Relaxed structures from a DFT study of 4H-SiC (P63mc) with Sb on 2.08% of the C sites (1.0×10²¹ cm⁻³); periodic array of neutral dopants, site beside 4 Si (hexagonal), at the undoped r2SCAN lattice

They can include metastable forms, forms that only their symmetry keeps from distorting, and reference structures, such as a clean host or a free molecule. Many lattices were held, and may come from another functional.

A doped cell (47 C, 1 Sb and 48 Si atoms), relaxed in r2SCAN on the undoped crystal's lattice:
96
Lattice="0 0 -10.0772 -9.2335 -5.3309 0 -9.2335 5.3309 0" pbc="T T T"
Si -4.623 -2.669 -10.071
Si -9.233 0.007 -10.071
Si -4.611 2.662 -10.071
C -4.625 -2.67 -8.186
C -10.821 -2.585 -8.191
C -7.645 -2.585 -8.191
C -15.295 0.002 -8.191
C -12.311 0 -8.198
C -9.233 0.01 -8.186
C -6.156 0 -8.198
C -3.172 0.002 -8.191
Sb 0 0 -8.226
C -10.818 2.583 -8.191
C -7.649 2.583 -8.191
C -4.608 2.661 -8.186
Si -6.152 -3.552 -7.551
Si -13.795 -0.901 -7.557
Si -4.672 -0.901 -7.557
Si -10.789 -0.835 -7.557
Si -7.678 -0.835 -7.557
Si -12.349 1.736 -7.557
Si -6.118 1.736 -7.557
Si -9.233 1.773 -7.551
Si -3.082 1.779 -7.551
Si -9.233 -3.155 -7.421
Si -1.885 -1.088 -7.421
Si -7.349 4.243 -7.421
C -6.164 -3.559 -5.656
C -13.833 -0.896 -5.664
C -10.775 -0.87 -5.664
C -7.692 -0.87 -5.664
C -4.634 -0.896 -5.664
C -12.326 1.766 -5.664
C -9.233 1.786 -5.656
C -6.141 1.766 -5.664
C -3.07 1.772 -5.656
C -9.233 -3.495 -5.588
C -1.59 -0.918 -5.588
C -7.643 4.413 -5.588
Si 0 0 -5.055
Si -4.623 -2.669 -5.035
Si -10.79 -2.634 -5.014
Si -7.677 -2.634 -5.014
Si -15.353 -0.001 -5.014
Si -12.311 0 -5.028
Si -9.233 0.007 -5.035
Si -6.156 0 -5.028
Si -3.114 -0.001 -5.014
Si -10.791 2.635 -5.014
Si -7.675 2.635 -5.014
Si -4.611 2.662 -5.035
C -10.785 -2.639 -3.15
C -7.682 -2.639 -3.15
C -15.36 -0.002 -3.15
C -3.107 -0.002 -3.15
C 0 0 -3.15
C -10.789 2.641 -3.15
C -7.678 2.641 -3.15
C -4.616 -2.665 -3.148
C -12.311 0 -3.144
C -9.233 -0.001 -3.148
C -6.156 0 -3.144
C -4.617 2.666 -3.148
Si -7.65 -4.416 -2.58
Si -1.584 0.914 -2.58
Si -9.233 3.502 -2.58
Si -12.323 -1.768 -2.511
Si -9.233 -1.773 -2.517
Si -6.144 -1.768 -2.511
Si -3.082 -1.779 -2.517
Si -13.837 0.894 -2.511
Si -10.774 0.874 -2.511
Si -7.693 0.874 -2.511
Si -4.63 0.894 -2.511
Si -6.152 3.552 -2.517
C -7.642 -4.412 -0.71
C -1.591 0.919 -0.71
C -9.233 3.494 -0.71
C -12.318 -1.771 -0.624
C -9.233 -1.775 -0.622
C -6.149 -1.771 -0.624
C -3.08 -1.778 -0.622
C -13.842 0.892 -0.624
C -10.774 0.879 -0.624
C -7.693 0.879 -0.624
C -4.625 0.892 -0.624
C -6.154 3.553 -0.622
Si 0 0 -0.467
Si -10.78 -2.651 -0.01
Si -7.687 -2.651 -0.01
Si -15.373 0 -0.01
Si -12.311 0 -0.001
Si -6.156 0 -0.001
Si -3.094 0 -0.01
Si -10.781 2.652 -0.01
Si -7.686 2.652 -0.01

A doped cell (47 C, 1 Sb and 48 Si atoms), relaxed in r2SCAN on the undoped crystal's lattice:
96
Lattice="0 0 -10.0772 -9.2335 -5.3309 0 -9.2335 5.3309 0" pbc="T T T"
Si -13.865 -2.655 -10.071
Si -10.772 -2.671 -10.076
Si -7.679 -2.655 -10.071
Si -4.612 -2.663 -10.076
Si -15.372 0.008 -10.071
Si -12.313 -0.019 -10.071
Si -9.232 -0.019 -10.071
Si -6.173 0.008 -10.071
Si -7.699 2.668 -10.076
C -9.183 -5.302 -8.276
C -3.128 0.029 -8.276
C -10.772 2.607 -8.276
C -10.772 -2.674 -8.183
C -7.683 -2.659 -8.188
C -4.609 -2.661 -8.183
C -15.378 0.007 -8.188
C -12.311 -0.014 -8.188
C -9.234 -0.014 -8.188
C -6.167 0.007 -8.188
C -7.702 2.67 -8.183
C -4.629 2.672 -8.188
Si -1.539 -0.888 -7.975
Si -9.218 -3.546 -7.569
Si -6.148 -3.55 -7.554
Si -16.913 -0.879 -7.569
Si -13.85 -0.888 -7.556
Si -10.772 -0.897 -7.554
Si -7.695 -0.888 -7.556
Si -4.631 -0.879 -7.569
Si -12.31 1.76 -7.569
Si -9.234 1.76 -7.569
Si -6.163 1.781 -7.554
Si -3.093 1.785 -7.569
C -12.361 -3.473 -5.667
C -9.184 -3.473 -5.667
C -6.143 -3.547 -5.663
C -16.833 -0.886 -5.667
C -13.85 -0.888 -5.668
C -10.772 -0.903 -5.663
C -7.695 -0.888 -5.668
C -4.711 -0.886 -5.667
Sb -1.539 -0.888 -5.651
C -12.356 1.694 -5.667
C -9.189 1.694 -5.667
C -6.168 1.784 -5.663
Si -10.772 -2.664 -5.035
Si -4.618 -2.666 -5.035
Si -13.892 -2.626 -5.033
Si -7.652 -2.626 -5.033
Si -12.325 -0.056 -5.033
Si -9.22 -0.056 -5.033
Si -15.334 0.017 -5.033
Si -6.211 0.017 -5.033
Si -7.693 2.665 -5.035
Si -8.877 -5.125 -4.887
Si -3.434 0.206 -4.887
Si -10.772 2.254 -4.887
C -10.772 -2.668 -3.151
C -4.615 -2.664 -3.151
C -7.696 2.666 -3.151
C -9.183 -5.302 -3.065
C -13.866 -2.653 -3.147
C -7.679 -2.653 -3.147
C -15.371 0.007 -3.147
C -12.314 -0.019 -3.147
C -9.23 -0.019 -3.147
C -6.174 0.007 -3.147
C -3.128 0.029 -3.065
C -10.772 2.607 -3.065
Si -10.772 -4.433 -2.514
Si -7.642 -4.412 -2.487
Si -15.391 -1.762 -2.512
Si -12.323 -1.786 -2.512
Si -9.222 -1.786 -2.512
Si -6.154 -1.762 -2.512
Si -3.086 -1.782 -2.514
Si -10.772 0.827 -2.487
Si -13.837 0.883 -2.512
Si -7.708 0.883 -2.512
Si -4.67 0.919 -2.487
Si -9.225 3.549 -2.514
C -10.772 -4.439 -0.634
C -7.65 -4.417 -0.624
C -15.398 -1.766 -0.62
C -12.316 -1.79 -0.62
C -9.228 -1.79 -0.62
C -6.147 -1.766 -0.62
C -3.081 -1.779 -0.634
C -10.772 0.837 -0.624
C -13.836 0.891 -0.62
C -7.709 0.891 -0.62
C -4.661 0.914 -0.624
C -9.23 3.552 -0.634
Si -9.195 -5.309 -0.064
Si -3.116 0.022 -0.064
Si -10.772 2.621 -0.064
